Relaxed crystal structures

LaNbF7 (Pmmm), relaxed in r2SCAN+rVV10:
{"group": "Pmmm", "cell": {"a": 3.99, "b": 5.601, "c": 6.884}, "sites": [["La", "1a", 0, 0, 0], ["Nb", "1g", 0, 0.5, 0.5], ["F", "1h", 0.5, 0.5, 0.5], ["F", "2o", 0.5, 0.2284, 0], ["F", "4u", 0, 0.2497, 0.3027]]}

LaNbF7 (P21), relaxed in r2SCAN+rVV10:
{"group": "P2_1", "cell": {"a": 6.247, "b": 5.673, "c": 8.524, "beta": 100.94}, "sites": [["La", "2a", 0.337, 0.25, 0.3129], ["Nb", "2a", 0.1946, 0.2422, 0.7808], ["F", "2a", 0.1397, 0.2288, 0.5494], ["F", "2a", 0.2459, 0.2519, 0.0101], ["F", "2a", 0.4678, 0.4327, 0.7887], ["F", "2a", 0.3752, -0.0522, 0.787], ["F", "2a", 0.9965, 0.5252, 0.7613], ["F", "2a", -0.072, 1.0475, 0.7815], ["F", "2a", 0.4327, 0.5845, 0.4713]]}

LaNbF7 (P-1), relaxed in r2SCAN+rVV10:
{"group": "P-1", "cell": {"a": 4.805, "b": 6.621, "c": 7.167, "alpha": 89.05, "beta": 89.67, "gamma": 85.76}, "sites": [["La", "2i", 0.0407, 0.1874, 0.251], ["Nb", "2i", 0.4686, 0.7151, 0.2503], ["F", "2i", 0.1506, 0.5406, 0.2567], ["F", "2i", 0.181, 0.8675, 0.0733], ["F", "2i", 0.1972, 0.8699, 0.4363], ["F", "2i", 0.2922, 0.2732, 0.525], ["F", "2i", 0.2958, 0.3063, 0.9794], ["F", "2i", 0.3582, 0.5769, 0.7408], ["F", "2i", 0.416, 0.992, 0.7566]]}

LaNbF7 (P-1), relaxed in r2SCAN+rVV10:
{"group": "P-1", "cell": {"a": 4.621, "b": 7.22, "c": 7.837, "alpha": 106.32, "beta": 80.59, "gamma": 93.58}, "sites": [["La", "2i", 0.7267, 0.1988, 0.1758], ["Nb", "2i", 0.7286, 0.2928, 0.6686], ["F", "2i", 0.7589, 0.8972, 0.9251], ["F", "2i", 0.4483, 0.4871, 0.8284], ["F", "2i", 0.9719, 0.5362, 0.6868], ["F", "2i", 0.4924, 0.3163, 0.4809], ["F", "2i", 0.9559, 0.1509, 0.446], ["F", "2i", 0.4626, 0.0765, 0.7144], ["F", "2i", 0.8865, 0.2701, 0.881]]}

LaNbF7 (C2/m), relaxed in r2SCAN+rVV10:
{"group": "C2/m", "cell": {"a": 8.074, "b": 8.068, "c": 8.141, "beta": 110.79}, "sites": [["La", "4g", 0, 0.2277, 0], ["Nb", "4i", 0.4016, 0, 0.3441], ["F", "4i", 0.1394, 0, 0.2705], ["F", "4i", 0.1638, 0, 0.9656], ["F", "4i", 0.4729, 0, 0.839], ["F", "8j", 0.1227, 0.3515, 0.4558], ["F", "8j", 0.1749, 0.2799, 0.8015]]}

LaZrF7 (C2/m), relaxed in r2SCAN+rVV10:
{"group": "C2/m", "cell": {"a": 8.044, "b": 8.052, "c": 8.214, "beta": 108.71}, "sites": [["La", "4g", 0, 0.2316, 0], ["Zr", "4i", 0.3729, 0, 0.3279], ["F", "4i", 0.1092, 0, 0.261], ["F", "4i", 0.1805, 0, 0.9899], ["F", "4i", 0.478, 0, 0.8431], ["F", "8j", 0.1178, 0.3582, 0.4537], ["F", "8j", 0.1856, 0.2692, 0.8044]]}

LaNbF7 (P-1), relaxed in r2SCAN+rVV10:
{"group": "P-1", "cell": {"a": 5.554, "b": 6.844, "c": 7.332, "alpha": 61.57, "beta": 74.99, "gamma": 90.08}, "sites": [["La", "2i", 0.402, 0.347, 0.3629], ["Nb", "2i", 0.9586, 1.1523, 0.0505], ["F", "2i", 0.3007, 0.0581, 0.9614], ["F", "2i", 1.1691, 0.4525, 0.8551], ["F", "2i", 0.1295, 0.176, 0.2525], ["F", "2i", 0.6754, 0.0689, 0.3305], ["F", "2i", 0.959, 0.805, 0.2751], ["F", "2i", 0.3534, 0.6459, 0.4261], ["F", "2i", 0.309, 0.6459, 1.0458]]}

LaNbF7 (P21/c), relaxed in r2SCAN+rVV10:
{"group": "P2_1/c", "cell": {"a": 7.855, "b": 8.442, "c": 8.986, "beta": 130.07}, "sites": [["La", "4e", 0.3476, 0.9934, 0.7257], ["Nb", "4e", 0.0735, 0.0995, 0.1361], ["F", "4e", 0.9494, 0.8782, 0.1075], ["F", "4e", 0.2702, 0.9111, 0.1428], ["F", "4e", 0.8778, 0.1326, 0.1997], ["F", "4e", 0.2778, 0.0406, 0.4179], ["F", "4e", 0.3694, 0.1992, 0.2345], ["F", "4e", 0.9984, 0.3393, 0.0653], ["F", "4e", 0.4337, 0.137, 0.9888]]}

LaNbF7 (P21/c), relaxed in r2SCAN+rVV10:
{"group": "P2_1/n", "cell": {"a": 6.908, "b": 5.348, "c": 12.596, "beta": 87.86}, "sites": [["La", "4e", 0.4611, 0.5359, 0.1767], ["Nb", "4e", 0.8216, 0.9743, 0.0257], ["F", "4e", 0.9589, 0.2868, 0.9593], ["F", "4e", 0.0401, 0.116, 0.1274], ["F", "4e", 0.6267, 0.1008, 0.9252], ["F", "4e", 0.6912, 0.2431, 0.1117], ["F", "4e", 0.7493, 0.8126, 0.1697], ["F", "4e", 0.6739, 0.6584, 0.9847], ["F", "4e", 0.3378, 0.1748, 0.2548]]}

LaNbF7 (P21/c), relaxed in r2SCAN+rVV10:
{"group": "P2_1/c", "cell": {"a": 5.72, "b": 7.199, "c": 11.962, "beta": 98.58}, "sites": [["La", "4e", 0.6274, 0.4922, 0.1593], ["Nb", "4e", 0.9916, 0.824, 0.0021], ["F", "4e", 0.2338, 0.9877, 0.9312], ["F", "4e", 0.1911, -0.0017, 0.1277], ["F", "4e", 0.0129, 0.6813, 0.86], ["F", "4e", 0.2872, 0.663, 0.0355], ["F", "4e", 0.9579, 0.6978, 0.1479], ["F", "4e", 0.678, 0.6865, 0.972], ["F", "4e", 0.5056, 0.2411, 0.2505]]}

LaNbF7 (P21/c), relaxed in r2SCAN+rVV10:
{"group": "P2_1/c", "cell": {"a": 8.208, "b": 8.408, "c": 8.818, "beta": 128.2}, "sites": [["La", "4e", 0.3808, 0.4766, 0.2156], ["Nb", "4e", -0.0209, 0.0995, 0.0961], ["F", "4e", 0.2663, 0.9845, 0.2001], ["F", "4e", 0.9561, 0.854, 0.0927], ["F", "4e", 0.0937, 0.0606, 0.3686], ["F", "4e", 0.194, 0.2709, 0.2351], ["F", "4e", 0.8131, 0.294, 0.9734], ["F", "4e", 0.7045, 0.0653, 0.0695], ["F", "4e", 0.4605, 0.2323, 0.1522]]}

LaNbF7 (C2/c), relaxed in r2SCAN+rVV10:
{"group": "C2/c", "cell": {"a": 14.32, "b": 5.23, "c": 14.179, "beta": 117.72}, "sites": [["La", "8f", 0.1841, 0.4592, 0.3233], ["Nb", "8f", 0.0229, 1.0171, 0.9236], ["F", "8f", 0.9567, 0.2942, 0.9767], ["F", "8f", 0.1297, 0.0996, 0.0875], ["F", "8f", 0.9265, 0.1888, 0.7856], ["F", "8f", 0.1126, 0.3134, 0.9218], ["F", "8f", 0.1601, 0.8615, 0.9402], ["F", "8f", 0.9714, 0.7227, 0.8202], ["F", "8f", 0.2571, 0.0834, 0.2994]]}

LaNbF7 (P21/c), relaxed in r2SCAN+rVV10:
{"group": "P2_1/n", "cell": {"a": 7.127, "b": 5.245, "c": 12.73, "beta": 88.63}, "sites": [["La", "4e", 0.4572, 0.5303, 0.1844], ["Nb", "4e", 0.804, 0.9699, 0.0289], ["F", "4e", 0.9627, 0.2722, 0.965], ["F", "4e", 0.0341, 0.1104, 0.1291], ["F", "4e", 0.6275, 0.1124, 0.9251], ["F", "4e", 0.685, 0.2426, 0.116], ["F", "4e", 0.7469, 0.7957, 0.1684], ["F", "4e", 0.6719, 0.6541, 0.9784], ["F", "4e", 0.3423, 0.1501, 0.256]]}

LaNbF7 (P21/c), relaxed in HSE06+D3:
{"group": "P2_1/n", "cell": {"a": 6.981, "b": 5.372, "c": 12.604, "beta": 86.21}, "sites": [["La", "4e", 0.4578, 0.5354, 0.1741], ["Nb", "4e", 0.8228, 0.9764, 0.0252], ["F", "4e", 0.9645, 0.2854, 0.9619], ["F", "4e", 0.0332, 0.1061, 0.1284], ["F", "4e", 0.6352, 0.1087, 0.9271], ["F", "4e", 0.6905, 0.242, 0.1126], ["F", "4e", 0.7376, 0.809, 0.1653], ["F", "4e", 0.6761, 0.6657, 0.9812], ["F", "4e", 0.3345, 0.1777, 0.2529]]}

LaNbF7 (P21), relaxed in HSE06+D3:
{"group": "P2_1", "cell": {"a": 6.195, "b": 5.874, "c": 8.552, "beta": 103.36}, "sites": [["La", "2a", 0.3479, 0.25, 0.3061], ["Nb", "2a", 0.1848, 0.2408, 0.7756], ["F", "2a", 0.1454, 0.2263, 0.5475], ["F", "2a", 0.2157, 0.2454, 0.0047], ["F", "2a", 0.3984, 0.5007, 0.793], ["F", "2a", 0.4355, 1.018, 0.8065], ["F", "2a", 0.9251, 0.4543, 0.7483], ["F", "2a", 0.9773, -0.0224, 0.7653], ["F", "2a", 0.4431, 0.554, 0.4803]]}

LaNbF7 (P1), relaxed in r2SCAN+rVV10:
{"group": "P1", "cell": {"a": 6.982, "b": 5.242, "c": 7.57, "alpha": 107.31, "beta": 114.87, "gamma": 89.7}, "sites": [["La", "1a", 0.636, 0.686, 0.35], ["La", "1a", 0.3706, 0.3143, 0.631], ["Nb", "1a", 0.8506, 1.0014, 0.0398], ["Nb", "1a", 0.1589, 0.0162, 0.945], ["F", "1a", 0.9325, 0.28, 0.9321], ["F", "1a", 0.075, 0.7385, 0.0512], ["F", "1a", 0.1707, 0.2081, 0.2495], ["F", "1a", 0.838, 0.8204, 0.7347], ["F", "1a", 0.567, 0.0871, 0.8652], ["F", "1a", 0.4423, 0.938, 0.1276], ["F", "1a", 0.8197, 0.3432, 0.2336], ["F", "1a", 0.1951, 0.6749, 0.7513], ["F", "1a", 0.8966, 0.9118, 0.2942], ["F", "1a", 0.107, 0.1035, 0.6884], ["F", "1a", 0.6524, 0.6487, 0.9241], ["F", "1a", 0.3538, 0.3702, 0.0539], ["F", "1a", 0.6021, 0.3422, 0.4906], ["F", "1a", 0.3938, 0.8411, 0.476]]}

LaNbF7 (P21/c), relaxed in r2SCAN+rVV10:
{"group": "P2_1/c", "cell": {"a": 7.965, "b": 6.964, "c": 8.835, "beta": 115.06}, "sites": [["La", "4e", 0.1394, 0.073, 0.365], ["Nb", "4e", 0.3544, 0.573, 0.5003], ["F", "4e", 0.0481, 0.1598, 0.5856], ["F", "4e", 0.1068, 0.0774, 0.8989], ["F", "4e", 0.1758, 0.7111, 0.2894], ["F", "4e", 0.3002, 0.5094, 0.6934], ["F", "4e", 0.3488, 0.6555, 0.0679], ["F", "4e", 0.3808, 0.079, 0.806], ["F", "4e", 0.4433, 0.2199, 0.063]]}
